Relaxed surfaces of BaSbO3 (Fm-3m)

Miller indices refer to the conventional cell with roughly a = 8.5 Å. A slab's termination, or an adsorbate's site, needn't be the most stable one. Unless it was free, the lattice is the bulk crystal's, which may come from another functional.

A (111) slab (24 Ba, 72 O and 24 Sb atoms), relaxed in r2SCAN:
120
Lattice="12.0004 0 0 -6.0002 10.3926 0 0 0 30.4974" pbc="T T F"
Sb 11.724 0.118 7.916
O 4.967 8.804 7.925
Sb 2.862 5.487 8.046
O 2.188 3.744 8.052
Ba -2.614 8.084 8.854
O 4.222 0.224 9.084
Ba 6.465 3.246 9.099
O 7.488 5.825 9.148
O -4.681 10.14 9.078
O 4.496 5.224 9.183
Ba -0.136 3.59 9.282
O 0.105 8.405 9.343
Ba 2.724 8.852 9.265
O 9.163 3.28 9.431
O -1.19 5.92 9.419
O 10.667 0.792 9.512
O 7.693 0.882 9.485
O 1.753 6.079 9.665
Sb 2.728 1.097 9.83
Sb 5.972 6.574 10.028
Sb 9.109 1.703 10.503
Sb 0.07 6.893 10.504
Ba -0.158 10.367 11.265
Ba -2.967 5.198 11.433
O 4.91 2.572 11.465
O -1.619 7.776 11.451
O 4.027 7.803 11.522
O 2.804 0.011 11.562
O 1.365 2.932 11.6
O 6.129 5.159 11.555
O -4.469 7.856 11.604
O 9.041 0.072 11.74
O -1.454 2.522 11.707
O 7.729 2.687 11.715
Ba 3.137 4.978 11.659
Ba 5.915 10.127 11.667
O -0.021 5.357 11.831
O 1.199 7.979 11.833
Sb 6.144 3.398 12.716
Sb -3.032 8.623 12.664
Sb 2.878 8.609 12.84
Sb 0.018 3.455 12.855
O -1.646 9.544 13.679
Ba 3.054 1.709 13.79
O 4.717 4.161 13.799
O 0.169 1.757 13.863
O 7.488 4.35 13.935
Ba 5.97 6.872 13.908
O -3.006 7.077 13.891
O 4.405 9.251 13.901
O -4.453 9.513 13.947
O 6.239 1.806 13.974
O -1.405 4.153 13.98
O 2.723 6.967 13.957
Ba 9.145 1.672 14.082
O 1.367 4.32 14.106
Ba -0.139 6.94 14.113
O 1.654 9.577 14.087
Sb 6.117 0.092 15.177
Sb 2.821 5.236 15.241
Sb -5.819 10.358 15.2
Sb 8.885 5.109 15.263
O 1.626 0.885 16.34
Ba -2.858 8.653 16.328
Ba 5.858 3.528 16.358
O 7.347 6.016 16.355
O 7.513 0.852 16.507
O 4.401 1.049 16.459
O 8.765 3.395 16.467
O 1.458 6.084 16.496
O 4.596 6.342 16.54
O 6.28 8.625 16.483
Ba 3.032 8.721 16.533
O 10.285 1.038 16.642
O 2.83 3.447 16.582
O 0.009 8.518 16.553
Ba -0.052 3.491 16.65
O -1.35 6.05 16.761
Sb 2.982 1.747 17.588
Sb 6.123 6.984 17.601
Sb 8.858 1.802 17.725
Sb 0.034 6.971 17.779
O -4.198 7.614 18.609
O -2.978 10.236 18.61
O 7.275 2.516 18.726
O 4.458 2.676 18.734
O 5.959 5.128 18.702
Ba 11.867 0.223 18.782
O 1.639 2.269 18.846
Ba 3.086 5.466 18.775
O 1.469 7.738 18.842
O 8.873 0.042 18.886
O 0.2 5.19 18.879
O 4.974 7.791 18.918
Ba 5.969 0.003 19.008
O 10.094 2.629 18.976
O -1.38 7.816 18.99
Ba -2.841 5.226 19.175
Sb 5.893 3.498 19.939
Sb -3.069 8.701 19.937
Sb 3.03 9.02 20.413
Sb 0.272 4.102 20.611
O -4.751 9.515 20.777
O 4.334 4.405 20.93
O 5.841 1.921 21.011
O 7.308 4.319 20.956
O -1.807 9.673 21.022
O -3.104 7.189 21.098
Ba 3.139 1.61 21.161
Ba 6.278 6.741 21.176
Ba 8.537 1.955 21.343
O 1.515 9.769 21.294
O 4.507 10.371 21.258
O -1.221 4.978 21.355
O 1.683 5.449 21.364
Ba -0.383 7.509 21.585
O 0.816 1.456 22.392
Sb 6.14 10.107 22.396
Sb 3.277 5.081 22.526
O 4.036 6.787 22.517
